Relaxed surfaces of BeCN2 (Cc)

Miller indices refer to the conventional cell with roughly a = 8.3 Å, b = 2.9 Å, c = 4.7 Å, beta = 95.2°. A slab's termination, or an adsorbate's site, needn't be the most stable one. Unless it was free, the lattice is the bulk crystal's, which may come from another functional.

A (11-1) slab (40 Be, 40 C and 80 N atoms), relaxed in r2SCAN with the first 56 atoms held:
160
Lattice="9.0627 0 0 1.7971 10.6485 0 0 0 24.8842" pbc="T T F"
Be 4.482 0.218 10.625
Be 9.013 0.218 10.625
Be 3.115 5.542 10.625
Be 7.646 5.542 10.625
N 1.404 5.302 10.696
N 5.936 5.302 10.696
N 4.569 10.626 10.696
N 9.1 10.626 10.696
Be 3.924 2.699 10.945
Be 8.455 2.699 10.945
Be 2.557 8.023 10.945
Be 7.088 8.023 10.945
C 2.014 0.83 11.53
C 6.546 0.83 11.53
C 5.178 6.154 11.53
C 9.71 6.154 11.53
N 2.46 2.102 11.644
N 6.991 2.102 11.644
N 5.624 7.427 11.644
N 10.156 7.427 11.644
N 0.953 0.347 12.171
N 5.484 0.347 12.171
N 4.117 5.672 12.171
N 8.649 5.672 12.171
N 4.879 2.896 12.371
N 9.411 2.896 12.371
C 1.674 2.995 12.406
C 6.206 2.995 12.406
N 3.512 8.22 12.371
N 8.044 8.22 12.371
C 4.839 8.319 12.406
C 9.37 8.319 12.406
Be 4.061 4.176 13.035
Be 8.592 4.176 13.035
Be 2.693 9.5 13.035
Be 7.225 9.5 13.035
N 2.35 3.935 13.106
N 6.881 3.935 13.106
N 5.514 9.259 13.106
N 10.046 9.259 13.106
Be 0.338 1.332 13.355
Be 4.87 1.332 13.355
Be 3.502 6.656 13.355
Be 8.034 6.656 13.355
C 1.593 4.787 13.94
C 6.124 4.787 13.94
C 4.757 10.111 13.94
C 9.288 10.111 13.94
N 3.405 0.736 14.054
N 7.937 0.736 14.054
N 2.038 6.06 14.054
N 6.57 6.06 14.054
N 5.063 4.305 14.581
N 9.594 4.305 14.581
N 3.696 9.629 14.581
N 8.227 9.629 14.581
C 4.303 3.786 6.615
C 8.834 3.786 6.615
C 2.936 9.11 6.615
C 7.467 9.11 6.615
N 3.786 2.729 6.723
N 8.317 2.729 6.723
N 4.825 4.939 6.651
N 9.356 4.939 6.651
N 2.419 8.053 6.723
N 6.95 8.053 6.723
N 3.457 10.264 6.651
N 7.989 10.264 6.651
C 0.933 0.443 7.505
C 5.464 0.443 7.505
Be 3.207 1.376 7.453
Be 7.738 1.376 7.453
C 4.097 5.767 7.505
C 8.629 5.767 7.505
Be 1.84 6.7 7.453
Be 6.371 6.7 7.453
N 4.207 0.168 7.764
N 8.738 0.168 7.764
N 2.839 5.492 7.764
N 7.371 5.492 7.764
N 1.645 1.461 8.038
N 6.176 1.461 8.038
N 4.809 6.785 8.038
N 9.34 6.785 8.038
Be 2.843 4.196 8.705
Be 7.374 4.196 8.705
Be 6.007 9.521 8.705
Be 10.538 9.521 8.705
C 1.016 2.193 9.07
C 5.547 2.193 9.07
C 4.18 7.517 9.07
C 8.712 7.517 9.07
N 1.448 3.509 9.197
N 5.98 3.509 9.197
N 4.613 8.834 9.197
N 9.144 8.834 9.197
N 4.718 1.689 9.91
N 9.249 1.689 9.91
N 3.351 7.013 9.91
N 7.882 7.013 9.91
N 3.905 4.201 10.014
N 8.436 4.201 10.014
C 5.242 4.354 9.979
C 9.773 4.354 9.979
N 2.538 9.525 10.014
N 7.069 9.525 10.014
C 3.875 9.678 9.979
C 8.406 9.678 9.979
N 1.305 1.519 14.878
N 5.836 1.519 14.878
C 2.643 1.595 14.896
C 7.175 1.595 14.896
N 4.469 6.843 14.878
N 9 6.843 14.878
C 1.276 6.919 14.896
C 5.808 6.919 14.896
Be 4.109 5.291 15.407
Be 8.64 5.291 15.407
Be 2.742 10.615 15.407
Be 7.273 10.615 15.407
Be 0.497 2.845 15.483
Be 5.029 2.845 15.483
Be 3.661 8.17 15.483
Be 8.193 8.17 15.483
N 3.336 2.49 15.633
N 7.868 2.49 15.633
N 1.969 7.814 15.633
N 6.501 7.814 15.633
C 2.721 3.458 16.483
C 7.252 3.458 16.483
C 5.885 8.782 16.483
C 10.417 8.782 16.483
N 3.448 4.539 16.745
N 7.979 4.539 16.745
N 2.081 9.863 16.745
N 6.612 9.863 16.745
N 1.456 3.243 16.975
N 5.987 3.243 16.975
N 4.62 8.567 16.975
N 9.151 8.567 16.975
Be 4.979 4.5 17.444
Be 9.511 4.5 17.444
Be 3.612 9.824 17.444
Be 8.144 9.824 17.444
Be 1.161 1.886 17.872
Be 5.692 1.886 17.872
Be 4.325 7.21 17.872
Be 8.857 7.21 17.872
N 2.231 0.636 18.023
N 6.762 0.636 18.023
N 5.395 5.96 18.023
N 9.927 5.96 18.023
C 3.335 1.14 18.333
C 7.866 1.14 18.333
C 1.967 6.464 18.333
C 6.499 6.464 18.333
N 4.302 1.757 18.639
N 8.833 1.757 18.639
N 2.935 7.082 18.639
N 7.466 7.082 18.639
